Relaxed structures: Zn0.1875Mg0.8125Se0.9375Te0.0625/Zn0.5Cd0.5Se on InP(001)

Each layer is strained to the substrate's lattice, and an alloy is one quasirandom cell.

Bulk Zn0.1875Mg0.8125Se0.9375Te0.0625, strained in its (001) plane (13 Mg, 15 Se, 1 Te and 3 Zn atoms), relaxed in r2SCAN+rVV10:
32
Lattice="8.3226 0 0 0 8.3226 0 0 0 11.8893" pbc="T T T"
Mg 3.996 8.321 0.624
Mg 0.055 4.165 0.737
Zn 0.091 8.286 0.671
Mg 4.146 4.216 0.753
Se 6.262 4.163 2.191
Se 2.011 8.265 2.236
Te 6.271 8.313 2.15
Se 2.093 4.221 2.29
Mg 2.074 2.073 3.709
Zn 2.057 6.255 3.693
Mg 6.245 2.185 3.792
Mg 6.245 6.134 3.788
Se 0.028 2.103 5.246
Se 4.135 2.067 5.241
Se 0.077 6.242 5.179
Se 4.073 6.217 5.157
Mg 0.055 4.192 6.715
Mg 4.142 4.165 6.712
Mg 0.019 8.318 6.698
Mg 4.147 8.271 6.699
Se 6.245 0 8.166
Se 2.088 4.219 8.246
Se 6.263 4.164 8.17
Se 2.082 8.261 8.225
Mg 2.07 2.077 9.655
Mg 6.247 2.077 9.682
Zn 2.064 6.244 9.653
Mg 6.256 6.25 9.659
Se 4.139 2.135 11.136
Se 4.091 6.232 11.052
Se 0.078 6.273 11.116
Se 0.027 2.026 11.185

A superlattice of the two layers (12 Cd, 19 Mg, 46 Se, 2 Te and 17 Zn atoms), relaxed in r2SCAN:
96
Lattice="8.3226 0 0 0 8.3226 0 0 0 35.4254" pbc="T T T"
Mg 3.998 0.008 0.676
Zn 0.101 8.314 0.745
Mg 0.036 4.143 0.803
Mg 4.131 4.159 0.765
Te 6.266 0.011 2.196
Se 6.233 4.144 2.229
Se 2.093 4.196 2.324
Se 2.024 8.286 2.298
Zn 2.06 6.246 3.717
Mg 2.07 2.079 3.769
Mg 6.241 2.18 3.85
Mg 6.238 6.139 3.802
Se 0.068 6.23 5.192
Se 4.075 6.23 5.182
Se 0.022 2.098 5.293
Se 4.13 2.09 5.287
Mg 0.033 4.195 6.74
Mg 4.124 4.192 6.744
Mg 0.022 8.296 6.715
Mg 4.138 8.288 6.715
Se 6.247 4.171 8.19
Se 2.081 8.265 8.242
Se 6.242 8.321 8.173
Se 2.07 4.221 8.259
Mg 2.076 2.083 9.666
Mg 6.255 2.074 9.684
Zn 2.064 6.243 9.664
Mg 6.251 6.256 9.669
Se 4.147 2.13 11.141
Se 4.093 6.21 11.061
Se 0.069 6.277 11.108
Se 0.027 2.049 11.183
Zn 0.091 8.295 12.534
Mg 4.01 8.304 12.498
Mg 0.032 4.188 12.626
Mg 4.139 4.201 12.662
Te 6.279 8.303 14.015
Se 6.266 4.176 14.105
Se 2.013 8.259 14.083
Se 2.063 4.232 14.176
Mg 2.046 2.058 15.543
Zn 2.038 6.275 15.576
Mg 6.282 2.159 15.656
Mg 6.277 6.163 15.694
Se 4.128 2.089 16.997
Se 4.07 6.242 16.986
Se 0.044 1.988 17.121
Se 0.089 6.343 17.114
Zn 0.04 0.016 18.589
Cd 4.119 0.004 18.607
Cd 0.066 4.162 18.62
Cd 4.092 4.163 18.612
Se 6.362 0.088 20.009
Se 6.238 4.073 20.142
Se 1.957 8.316 20.135
Se 2.082 4.173 20.303
Zn 2.046 2.039 21.539
Zn 6.284 2.044 21.507
Zn 2.046 6.289 21.57
Cd 6.293 6.285 21.573
Se 4.17 1.955 22.81
Se 8.321 2.075 22.933
Se 4.05 6.353 22.963
Se 0.128 6.241 23.088
Zn 0.036 0.041 24.349
Zn 4.127 0.041 24.343
Zn 0.036 4.112 24.355
Cd 4.119 4.105 24.355
Se 6.243 0.005 25.619
Se 2.082 0.123 25.746
Se 6.36 4.159 25.752
Se 1.957 4.047 25.879
Zn 2.049 2.04 27.284
Cd 6.296 2.032 27.304
Cd 2.042 6.292 27.287
Cd 6.296 6.294 27.293
Se 4.051 2.073 28.69
Se 0.132 1.938 28.825
Se 4.17 6.235 28.833
Se 0.006 6.366 28.97
Cd 0.031 4.104 30.331
Zn 0.044 0.038 30.393
Cd 4.12 0.043 30.375
Cd 4.122 4.103 30.371
Se 6.348 0.143 31.798
Se 1.979 0.006 31.922
Se 6.255 4.027 31.913
Se 2.057 4.153 32.002
Zn 2.052 2.063 33.313
Zn 2.049 6.257 33.288
Cd 6.286 6.285 33.28
Zn 6.281 2.047 33.354
Se 4.142 2.091 34.641
Se 0.033 2.023 34.746
Se 4.05 6.227 34.692
Se 0.124 6.278 34.801
